Relaxed crystal structures

Mn4Fe3Al (Fmmm), relaxed in r2SCAN:
{"group": "Fmmm", "cell": {"a": 6.55, "b": 7.689, "c": 7.971}, "sites": [["Mn", "8c", 0, 0.25, 0.25], ["Mn", "8d", 0.25, 0, 0.25], ["Fe", "4a", 0, 0, 0], ["Fe", "8e", 0.25, 0.25, 0], ["Al", "4b", 0, 0, 0.5]]}

Hf2TaMn3 (P63/mmc), relaxed in r2SCAN:
{"group": "P6_3/mmc", "cell": {"a": 5.155, "c": 8.686}, "sites": [["Hf", "4f", "1/3", "2/3", 0.0666], ["Ta", "2a", 0, 0, 0], ["Mn", "6h", 0.8288, 0.6576, 0.25]]}

Hf2TaMn3 (P-3m1), relaxed in r2SCAN:
{"group": "P-3m1", "cell": {"a": 4.391, "c": 5.429}, "sites": [["Ta", "1a", 0, 0, 0], ["Hf", "2d", "1/3", "2/3", 0.6675], ["Mn", "1b", 0, 0, 0.5], ["Mn", "2d", "1/3", "2/3", 0.1575]]}

Hf2TaMn3 (P63/mmc), relaxed in PBEsol:
{"group": "P6_3/mmc", "cell": {"a": 5.094, "c": 8.053}, "sites": [["Hf", "4f", "1/3", "2/3", 0.0633], ["Ta", "2a", 0, 0, 0], ["Mn", "6h", 0.823, 0.646, 0.25]]}

Hf2TaMn3 (P-3m1), relaxed in PBEsol:
{"group": "P-3m1", "cell": {"a": 4.359, "c": 5.348}, "sites": [["Ta", "1a", 0, 0, 0], ["Hf", "2d", "1/3", "2/3", 0.6684], ["Mn", "1b", 0, 0, 0.5], ["Mn", "2d", "1/3", "2/3", 0.1593]]}
